Relaxed point defects in CdSiN2 (Pna21)

Each is one defect in a periodic cell, named by the atoms that it adds and removes. Nearby atoms may have rearranged, and its site needn't be the most stable one. Unless it was free, the lattice is the bulk crystal's, which may come from another functional.

B in place of one Si atom (BCd16N32Si15, charge -1), loosely relaxed in r2SCAN:
64
Lattice="-5.3795 -6.7139 5.25 5.3795 -6.7139 5.25 -5.3795 6.7139 5.25" pbc="T T T"
N 0.685 -2.227 2.24
N -2.015 -1.153 2.235
Si -0.32 -0.817 2.572
N -0.173 -0.52 4.304
N -2.896 -2.818 4.353
N -3.486 -5.565 4.909
N 1.997 -5.576 4.873
N -0.716 -4.519 4.873
N -3.35 1.137 4.872
Cd -5 -2.587 5.244
Cd 0.414 -2.53 5.237
Cd -2.252 -0.846 5.248
Cd -4.972 4.254 5.224
B -5.053 -5.881 5.262
Si 0.318 -5.884 5.27
Si -2.418 -4.218 5.272
Si 3.071 -4.24 5.268
Si -5.033 0.837 5.269
Si -2.336 2.52 5.256
N -5.185 -6.191 6.844
N 0.192 -6.179 6.986
N -2.495 -3.875 6.986
N 2.881 -3.897 6.976
N -5.182 0.537 6.983
N -2.468 2.814 6.97
N 0.668 -8.932 7.49
N -2.015 -7.864 7.5
N -4.704 -2.203 7.501
N 0.671 -2.196 7.506
N -7.402 -1.139 7.484
N -2 -1.129 7.514
Cd -3.152 -5.884 7.816
Cd -5.76 -4.24 7.802
Si -3.012 -9.247 7.887
Si 2.348 -9.235 7.887
Si -0.34 -7.557 7.897
Cd 2.288 -5.891 7.869
Cd -0.416 -4.18 7.869
Si -3.024 -2.504 7.902
Si -5.726 -0.838 7.894
Si -0.315 -0.791 7.935
Cd -3.095 0.837 7.874
Cd -5.795 2.529 7.874
N -2.85 -9.567 9.601
N -0.186 -7.256 9.611
N -8.257 -2.821 9.6
N -2.878 -2.809 9.613
N -5.605 -0.539 9.609
N -0.142 -0.428 9.638
N -3.348 -5.564 10.093
N -6.043 -4.498 10.085
N -0.657 -4.491 10.125
N -0.628 -11.323 10.156
Cd -2.286 -7.543 10.488
Si -5.029 -5.867 10.491
Si -2.343 -4.191 10.513
Cd -4.979 -2.523 10.493
Cd -7.738 -0.784 10.495
Cd -2.207 -0.796 10.484
N -5.176 -6.174 12.198
N -2.498 -3.9 12.228
Si -3.024 -9.234 13.139
Cd -3.132 -5.87 13.19
Cd -5.774 -4.224 13.19

B in place of one Si atom (BCd16N32Si15, charge +1), loosely relaxed in r2SCAN:
64
Lattice="-5.3795 -6.7139 5.25 5.3795 -6.7139 5.25 -5.3795 6.7139 5.25" pbc="T T T"
N 0.71 -2.266 2.299
N -1.975 -1.173 2.253
Si -0.291 -0.862 2.601
N -0.147 -0.538 4.323
N -2.9 -2.853 4.372
N -3.444 -5.622 4.907
N 1.962 -5.618 4.867
N -0.71 -4.531 4.878
N -3.348 1.111 4.878
Si -2.333 2.491 5.233
Si 0.287 -5.92 5.279
Si -2.411 -4.24 5.301
Cd -4.939 -2.455 5.279
Cd 0.251 -2.511 5.293
Cd -2.258 -0.844 5.279
Si -5.034 0.827 5.271
Cd -4.969 4.158 5.265
B -4.693 -6.302 5.364
Si 2.796 -4.251 5.389
N -5.088 -6.27 6.816
N -2.467 2.795 6.934
N 0.188 -6.185 6.986
N -2.483 -3.894 7.005
N -5.17 0.506 6.982
N 2.823 -3.964 7.052
N 0.704 -8.919 7.481
N -1.998 -7.873 7.468
N -4.683 -2.237 7.513
N 0.681 -2.202 7.505
N -7.384 -1.186 7.481
N -1.971 -1.132 7.56
Si -2.979 -9.256 7.807
Cd -5.728 -4.269 7.757
Si 2.365 -9.252 7.898
Si -0.327 -7.565 7.891
Cd 2.26 -5.978 7.921
Cd -3.074 -5.894 7.881
Cd -0.401 -4.206 7.897
Si -2.998 -2.518 7.927
Si -5.71 -0.866 7.891
Si -0.285 -0.797 7.944
Cd -3.08 0.836 7.859
Cd -5.786 2.481 7.883
N -2.678 -9.557 9.553
N -0.215 -7.228 9.593
N -8.278 -2.839 9.612
N -2.85 -2.806 9.637
N -5.594 -0.565 9.601
N -0.083 -0.441 9.67
N -1.272 -10.363 9.755
N -6.039 -4.519 10.046
N -3.343 -5.555 10.109
N -0.652 -4.498 10.142
Cd -2.284 -7.506 10.512
Si -5.017 -5.868 10.495
Si -2.332 -4.191 10.536
Cd -4.945 -2.549 10.483
Cd -7.624 -0.882 10.488
Cd -2.175 -0.818 10.51
N -5.158 -6.171 12.215
N -2.48 -3.917 12.25
Cd -5.726 -4.211 13.066
Si -3.03 -9.243 13.166
Cd -3.085 -5.896 13.17

B in place of one Si atom (BCd16N32Si15, atomic moments summing to 0.7 μB), loosely relaxed in r2SCAN:
64
Lattice="-5.3795 -6.7139 5.25 5.3795 -6.7139 5.25 -5.3795 6.7139 5.25" pbc="T T T"
N 0.695 -2.224 2.23
N -2.017 -1.154 2.232
Si -0.331 -0.852 2.584
N -2.903 -2.828 4.35
N -0.175 -0.522 4.3
N 2 -5.585 4.874
N -0.718 -4.52 4.873
N -3.351 1.138 4.874
N -3.492 -5.579 4.956
Cd -4.992 -2.561 5.246
Cd 0.416 -2.532 5.235
Cd -2.261 -0.842 5.245
Cd -4.982 4.241 5.211
B -5.056 -5.886 5.251
Si 0.316 -5.885 5.273
Si -2.41 -4.207 5.281
Si 3.05 -4.245 5.278
Si -5.035 0.839 5.27
Si -2.337 2.519 5.255
N -5.178 -6.218 6.817
N 0.193 -6.176 6.989
N -2.495 -3.87 6.989
N 2.894 -3.896 6.984
N -5.184 0.54 6.984
N -2.452 2.814 6.974
N 0.663 -8.932 7.492
N -2.019 -7.855 7.499
N -4.703 -2.201 7.497
N 0.673 -2.191 7.508
N -7.403 -1.134 7.49
N -2.001 -1.122 7.514
Cd -3.122 -5.874 7.83
Cd -5.748 -4.22 7.802
Si -3.003 -9.248 7.887
Si 2.343 -9.238 7.885
Si -0.341 -7.552 7.898
Cd 2.28 -5.888 7.876
Cd -0.411 -4.179 7.872
Si -3.023 -2.497 7.905
Si -5.723 -0.834 7.896
Si -0.318 -0.786 7.906
Cd -3.102 0.842 7.869
Cd -5.798 2.524 7.874
N -2.844 -9.573 9.601
N -0.193 -7.253 9.612
N -8.269 -2.82 9.605
N -2.879 -2.806 9.616
N -5.602 -0.54 9.611
N -0.152 -0.407 9.616
N -3.351 -5.563 10.084
N -6.045 -4.499 10.066
N -0.661 -4.491 10.124
N -0.623 -11.334 10.197
Cd -2.288 -7.543 10.491
Si -5.029 -5.864 10.481
Si -2.345 -4.193 10.512
Cd -4.982 -2.525 10.493
Cd -7.711 -0.804 10.495
Cd -2.224 -0.807 10.481
N -5.174 -6.162 12.191
N -2.506 -3.907 12.231
Si -3.024 -9.228 13.144
Cd -3.126 -5.881 13.18
Cd -5.763 -4.213 13.181
